Relaxed structures from a DFT study of an O vacancy near the interface of Al2O3 on Si(001)

They can include metastable forms and reference structures, such as a clean host or a free molecule. Learned potentials proposed many of the starting structures, and made any amorphous part.

A periodic cell (Al108H8O185Si208), relaxed in HSE06:
509
Lattice="10.8885 10.8885 0 -10.8885 10.8885 0 0.0498 0.3116 31.9149" pbc="T T T"
O -1.152 1.683 0
O 1.431 4.24 0.085
O -6.868 7.091 0.137
O 4.013 7.113 0.124
O 1.426 15.152 0.073
Si 5.092 5.943 0.522
Si -4.902 10.434 0.512
Si 5.997 10.427 0.515
Si 0.205 16.196 0.533
Si -2.51 2.586 0.592
Si 0.228 5.298 0.564
Si -5.8 5.92 0.56
Si -2.546 13.495 0.552
Si -0.19 0.459 0.701
Si 2.546 3.189 0.728
Si -7.878 8.251 0.703
Si 3.016 8.266 0.727
Si -3.17 8.777 0.661
Si 7.733 8.778 0.664
Si -0.224 11.354 0.689
Si 2.534 14.09 0.711
Si -4.097 6.98 1.849
Si 1.376 6.966 1.826
Si 6.789 6.987 1.842
Si -4.029 12.235 1.842
Si 1.362 17.854 1.811
Si -1.323 4.171 1.914
Si -1.41 9.713 1.894
Si 9.492 9.713 1.899
Si 6.871 12.223 1.858
Si -1.343 15.066 1.885
Si 1.419 1.561 1.996
Si 4.104 4.356 1.978
Si -6.606 9.673 1.993
Si 4.299 9.677 2.01
Si 1.41 12.449 1.967
Si 4.088 15.229 1.999
Si -2.693 5.603 3.179
Si 0.027 8.328 3.181
Si -8.049 11.047 3.248
Si 2.833 11.053 3.237
Si -5.377 13.739 3.152
Si 5.514 13.729 3.16
Si -2.699 16.494 3.17
Si 0.031 19.214 3.184
Si 2.71 5.667 3.32
Si -0.006 13.757 3.328
Si 2.694 16.555 3.317
Si 0.004 2.864 3.357
Si -5.363 8.274 3.372
Si 5.534 8.272 3.382
Si -2.692 11.039 3.354
Si 8.207 11.03 3.368
Si -4.034 4.22 4.549
Si -4.033 15.11 4.544
Si -1.332 6.967 4.565
Si -9.468 9.676 4.559
Si 1.419 9.68 4.552
Si -6.729 12.435 4.598
Si 4.154 12.43 4.599
Si 1.376 15.141 4.645
Si -1.333 17.852 4.562
Si -1.323 1.503 4.704
Si 1.391 4.255 4.655
Si -6.788 6.961 4.676
Si 4.108 6.96 4.684
Si -4.015 9.648 4.699
Si 6.881 9.642 4.712
Si -1.325 12.395 4.684
Si -5.394 5.565 5.95
Si -2.694 2.9 5.989
Si 2.78 2.88 5.972
Si 0.027 5.625 5.975
Si 5.5 5.561 5.955
Si -8.135 8.342 5.986
Si -2.642 8.293 6.008
Si 2.752 8.344 5.983
Si -10.808 11.015 5.974
Si 0.076 11.02 5.961
Si -5.394 11.056 5.986
Si 5.491 11.052 5.988
Si -2.693 13.786 5.976
Si 2.772 13.769 5.964
Si 0.02 16.508 5.972
Si -2.638 19.174 6.017
Si 1.429 1.5 7.331
Si 4.147 4.224 7.327
Si -1.317 4.252 7.337
Si -4.032 6.926 7.327
Si 6.86 6.919 7.334
Si 1.407 6.972 7.339
Si -6.763 9.69 7.337
Si -1.273 9.671 7.332
Si 4.122 9.688 7.34
Si -4.026 12.411 7.345
Si 1.421 12.389 7.324
Si 6.855 12.409 7.35
Si -1.322 15.133 7.332
Si 4.14 15.115 7.318
Si 1.406 17.854 7.334
Si -1.269 20.552 7.341
Si 0.053 2.868 8.678
Si -2.665 5.598 8.707
Si 2.795 5.597 8.674
Si -5.387 8.313 8.676
Si 0.067 8.333 8.706
Si 5.499 8.308 8.677
Si -8.113 11.031 8.708
Si -2.637 11.038 8.68
Si 2.764 11.032 8.702
Si 8.25 11.034 8.68
Si -5.39 13.768 8.696
Si 0.047 13.753 8.676
Si 5.487 13.773 8.693
Si -2.666 16.471 8.708
Si 2.791 16.481 8.672
Si 0.071 19.209 8.709
Si -4.022 4.23 10.049
Si 1.432 4.229 10.018
Si -6.731 6.941 10.046
Si -1.303 6.986 10.042
Si -3.998 9.668 10.025
Si 6.891 9.66 10.024
Si -6.733 12.387 10.033
Si 4.134 12.395 10.024
Si 1.423 15.115 10.016
Si -1.297 17.849 10.037
Si -1.294 1.503 10.066
Si 4.155 6.944 10.056
Si -9.466 9.667 10.08
Si 1.413 9.677 10.086
Si -1.297 12.393 10.072
Si -4.023 15.114 10.061
Si 0.079 5.621 11.348
Si 5.539 11.059 11.342
Si -2.686 2.858 11.413
Si -5.33 5.616 11.42
Si -8.098 8.285 11.41
Si -2.654 8.327 11.43
Si 2.787 8.299 11.411
Si -10.829 11.024 11.448
Si -5.338 11.049 11.37
Si -8.099 13.738 11.368
Si -2.689 13.741 11.425
Si 2.762 13.734 11.373
Si -5.336 16.501 11.43
Si 0.075 16.492 11.365
Si -2.652 19.184 11.411
Si 0.05 11.031 11.465
Si -1.311 4.289 12.665
Si -6.668 9.652 12.675
Si 4.21 9.687 12.664
Si -6.702 15.073 12.69
Si 4.185 15.068 12.662
Si -1.322 15.165 12.689
Si 1.414 6.934 12.77
Si -3.96 6.964 12.833
Si -1.343 9.688 12.84
Si -9.427 12.39 12.769
Si -4.031 12.374 12.826
Si 1.426 12.407 12.801
Si 6.852 12.369 12.796
Si -3.965 17.848 12.838
Si 1.423 17.808 12.774
Si -1.323 20.533 12.796
Si 0.026 2.941 13.98
Si 2.851 5.524 14.014
Si -7.99 10.972 14.045
Si 2.86 16.386 14.008
Si 0.026 8.285 14.143
Si -5.339 8.379 14.126
Si 5.551 8.417 14.095
Si 2.891 11.003 14.051
Si -0.029 13.819 14.052
Si 5.479 13.766 14.128
Si 0.038 19.159 14.146
Si -2.565 5.577 14.181
Si 8.174 10.98 14.178
Si -5.404 13.762 14.158
Si -2.587 16.446 14.198
Si -2.715 11.038 14.267
Si -1.291 1.554 15.327
Si -6.683 6.892 15.308
Si 4.188 6.968 15.274
Si 1.48 9.672 15.346
Si 1.464 15.064 15.349
Si 1.465 4.18 15.351
Si -9.377 9.633 15.363
Si -3.987 4.184 15.47
Si -6.758 12.363 15.524
Si 4.126 12.403 15.534
Si -1.365 12.536 15.523
Si -4.017 15.088 15.53
Si -1.248 6.941 15.645
Si -1.262 17.82 15.629
Si -4.096 9.684 15.7
Si 6.811 9.689 15.682
Si -10.371 11.46 16.369
Si 0.498 11.484 16.4
Si -8.696 13.164 16.547
Si 2.704 8.144 16.617
Si 2.172 13.176 16.581
Si 2.72 18.963 16.636
Si 0.548 5.807 16.746
Si -5.09 5.855 16.691
Si 5.743 5.91 16.653
Si 0.524 16.68 16.727
Si 8.139 13.539 16.789
Si -2.859 8.11 16.984
Si 5.681 11.401 17.018
Si -2.907 13.612 17.049
Si -2.858 18.989 16.979
O 1.594 7.025 17.122
Si -5.278 11.327 17.072
O 1.578 17.879 17.151
O -3.978 6.927 17.273
O -4.004 17.831 17.271
O 7.108 12.288 17.397
O -3.904 12.267 17.495
H 0.129 0.312 17.782
H 4.991 5.348 17.791
O -7.249 8.598 17.842
O 3.564 8.744 17.829
H 0.196 11.188 17.831
H 5.137 16.156 17.888
O -2.101 3.354 18.075
O 0.466 5.07 18.206
O -8.638 13.24 18.203
O 2.154 13.258 18.247
O 0.4 15.922 18.171
O -2.297 8.75 18.348
O -2.242 19.621 18.314
O -2.586 14.208 18.49
O -5.698 11.283 18.701
O 5.254 11.454 18.661
Al 1.064 3.629 19.236
Al -9.219 11.725 19.248
O -9.386 10.02 19.27
Al 1.623 11.759 19.323
Al 7.092 11.778 19.329
Al 0.973 14.534 19.263
O 1.463 10.057 19.365
Al -3.862 11.777 19.385
Al -7.173 8.167 19.505
Al 3.686 8.317 19.495
O 0.406 2.024 19.62
O -2.105 11.489 19.603
O 8.821 11.482 19.591
O 2.404 15.587 19.647
Al -2.655 3.711 19.687
O 2.467 4.667 19.654
O 5.347 7.586 19.681
O 0.347 12.933 19.748
Al 1.065 16.96 19.739
O -2.977 5.484 19.816
Al 1.133 6.046 19.791
O -5.52 7.386 19.791
Al -2.244 9.624 19.875
Al 8.669 9.585 19.868
O 6.87 13.458 19.86
O -5.544 15.575 19.864
O -3.025 16.466 19.869
O 2.204 7.502 20.035
O 6.918 10.082 20.028
O 2.198 18.345 20.037
O -0.242 7.185 20.137
Al -4.685 17.015 20.1
O -0.254 18.117 20.084
Al -4.653 5.932 20.227
O -3.975 10.109 20.205
Al -3.253 14.64 20.168
O 5.281 15.381 20.234
Al 4.529 11.208 20.334
O -4.314 13.168 20.312
Al 0.807 8.778 20.395
Al -6.44 11.087 20.39
Al 0.839 19.692 20.383
O -7.986 11.911 20.514
O 2.944 11.978 20.537
O 0.12 15.608 20.52
Al -0.946 1.507 20.594
Al 3.86 4.403 20.644
O 0.215 4.679 20.56
O -6.558 9.38 20.623
O 4.32 9.534 20.637
Al -1.8 6.572 20.749
Al -1.073 12.458 20.664
Al -1.792 17.461 20.705
O -0.792 9.581 20.831
Al 3.646 15.34 20.79
O -0.731 20.511 20.786
Al -4.844 8.702 20.91
Al 6.044 8.775 20.895
O -1.661 3.076 20.989
O -2.854 18.959 21.039
O -2.897 8.011 21.07
O -1.832 13.983 21.191
Al 5.832 13.816 21.29
O 5.736 11.91 21.532
O -6.797 13.873 21.667
O 6.091 6.558 21.837
O 4.07 13.89 21.754
O -5.614 11.57 21.885
O -0.155 0.889 21.988
O -4.716 6.338 21.95
Al -0.573 4.284 22.105
O 3.352 5.473 22.064
O -0.331 11.763 22.083
Al -8.162 12.769 22.063
Al 2.654 12.851 22.077
Al -5.053 13.359 22.072
O -3.981 14.907 22.069
O 1.334 20.091 22.148
O -1.911 5.581 22.239
O 1.29 9.196 22.153
O 1.498 14.175 22.237
Al -0.432 15.276 22.156
O 3.341 16.427 22.166
O -1.835 16.535 22.239
O 1.451 3.094 22.378
O 6.946 14.586 22.417
Al -0.363 9.973 22.549
Al -0.381 20.921 22.543
O -4.668 9.077 22.696
O 6.147 9.244 22.657
Al 4.62 6.458 22.778
Al 8.201 8.445 22.841
Al -2.772 8.359 22.898
O 8.382 10.222 22.888
Al -4.227 10.898 22.907
Al 6.673 11.023 22.891
O -3.523 12.526 22.932
Al 4.687 17.289 22.9
Al 2.085 4.615 23.003
Al -2.583 14.001 22.988
O 0.602 5.523 23.081
Al 2.111 15.564 23.127
Al -3.693 16.462 23.104
O 0.654 16.495 23.099
Al -3.667 5.445 23.227
O 3.932 7.984 23.198
O -0.968 8.219 23.183
O -0.92 19.177 23.177
O -6.887 7.941 23.283
O -2.564 10.146 23.256
O -0.926 3.058 23.44
Al -8.468 8.749 23.411
Al 2.347 8.707 23.419
O -8.736 11.758 23.368
O 2.055 11.862 23.372
Al -2.698 2.963 23.485
O -0.827 13.998 23.471
Al 0.361 1.718 23.556
Al 0.268 12.543 23.658
O 7.676 12.248 23.887
O -3.29 18.077 23.927
Al -0.048 6.922 23.977
O -3.273 7.09 24.032
O -5.604 13.6 23.971
O -5.445 16.448 24.017
Al -0.014 17.902 23.971
O 5.456 16.344 24.127
Al 4.893 9.248 24.194
O 10.51 10.967 24.223
Al -5.932 9.159 24.309
O -0.246 10.789 24.28
O 5.463 10.965 24.273
O -2.94 15.245 24.309
O 2.942 4.104 24.44
O -2.933 4.356 24.549
O -5.163 10.801 24.484
O 2.954 14.925 24.489
O 1.413 7.773 24.587
O 1.464 18.717 24.585
O -7.678 9.746 24.716
O 3.095 9.735 24.691
Al 8.792 10.917 24.662
Al -6.18 15.069 24.698
Al 4.772 14.905 24.798
Al -1.851 10.441 24.873
Al -8.693 11.338 25.114
Al 2.155 11.318 25.131
Al -5.793 12.299 25.099
Al 5.072 12.49 25.078
O 1.046 2.031 25.331
O -0.655 6.165 25.447
O 0.976 12.879 25.393
O -0.665 17.087 25.384
O 8.24 9.362 25.452
Al 7.326 7.806 25.597
O 5.608 8.373 25.582
Al -2.059 16.004 25.592
Al -3.534 7.665 25.706
O -5.207 8.293 25.692
O -7.417 12.46 25.717
Al -2.031 5.121 25.781
O -2.386 9.023 25.754
O 3.412 12.425 25.758
Al 2.304 3.152 25.877
Al 2.287 13.986 25.915
Al 1.956 8.433 26.198
O -2.394 11.472 26.207
Al 1.983 19.321 26.211
O -9.458 10.226 26.4
O 1.399 10.204 26.448
O 8.579 11.609 26.366
O -3.214 17.062 26.377
O -6.421 15.225 26.476
O 1.829 4.908 26.593
O -3.209 6.135 26.564
O -5.019 12.903 26.577
O 4.434 15.227 26.585
O 1.799 15.783 26.584
O 3.436 7.436 26.742
O 5.818 12.833 26.693
O -1.071 15.148 26.814
O 3.445 18.319 26.789
O -1.02 4.247 26.931
Al 0.242 16.643 26.935
Al 0.286 5.766 26.993
Al 3.381 5.703 27.054
Al 3.34 16.578 27.087
O 0.786 7.539 27.225
Al 8.211 9.875 27.226
Al -3.552 12.266 27.219
O 0.79 18.411 27.197
Al 7.317 12.301 27.326
Al 5.128 8.152 27.359
Al -2.693 9.762 27.413
Al -5.743 8.115 27.471
O 7.292 8.341 27.519
Al -10.526 10.889 27.681
Al 0.381 10.886 27.745
O -8.156 13.784 27.733
Al -6.17 13.765 27.686
Al 4.688 13.753 27.749
O -3.676 8.321 27.763
O 2.683 13.769 27.783
O -0.973 20.604 27.818
O -0.974 9.741 27.977
Al -1.239 13.904 28.001
Al -1.258 2.975 28.076
Al -3.285 17.534 28.102
O 5.662 6.614 28.236
O -2.944 13.557 28.185
Al -3.306 6.635 28.279
O -3.854 10.908 28.266
O 7.037 10.88 28.286
O -0.31 12.433 28.344
O 7.919 13.594 28.296
O -0.299 1.524 28.384
O -5.263 6.579 28.351
O 4.669 9.437 28.372
O -6.24 9.457 28.395
Al -0.295 19.061 28.444
Al -0.267 8.155 28.517
O -1.474 17.794 28.503
O -1.461 6.901 28.577
O 0.54 5.272 28.748
O 0.468 16.116 28.694
O 3.336 5.294 28.831
O -6.47 12.262 28.796
Al 1.918 4.214 28.867
O -9.126 10.957 28.898
O 4.38 12.252 28.873
Al -8.203 12.435 28.94
O -5.286 14.699 28.943
Al 1.86 15.087 28.882
O 3.257 16.186 28.884
O 1.75 10.951 28.95
Al 2.656 12.438 29.005
O 5.556 14.684 29.026
Al -5.458 10.768 29.148
Al 5.428 10.753 29.146
O -2.961 16.16 29.255
O -2.939 5.266 29.383
Al 5.024 5.448 29.387
Al -3.606 14.565 29.532
Al 4.938 16.304 29.456
Al 7.228 14.59 29.625
Al -1.116 16.332 29.617
O -0.958 3.537 29.736
Al -1.071 5.425 29.666
O -1.038 14.424 29.695
O 1.663 2.713 29.892
O 0.52 8.601 29.929
O 1.592 13.6 29.929
O 0.454 19.551 29.864
Al -0.014 2.093 30.2
Al -0.088 12.982 30.186
Al -9.516 9.965 30.35
Al 1.363 9.959 30.398
O -5.206 10.923 30.864
O 5.683 10.891 30.87
O 0.357 11.339 31.045
O -5.377 16.493 31.015
O -10.461 11.357 31.063
O 5.494 16.437 31.067
O -0.609 6.026 31.221
H -2.695 8.714 31.195
H 8.209 8.712 31.2
O -3.376 14.105 31.166
O 7.528 14.089 31.227
O -0.624 16.91 31.174
O -8.299 9.574 31.461
O 2.578 9.633 31.53
H 3.39 13.784 31.539
H -7.497 13.748 31.564
O -1.132 12.897 31.893
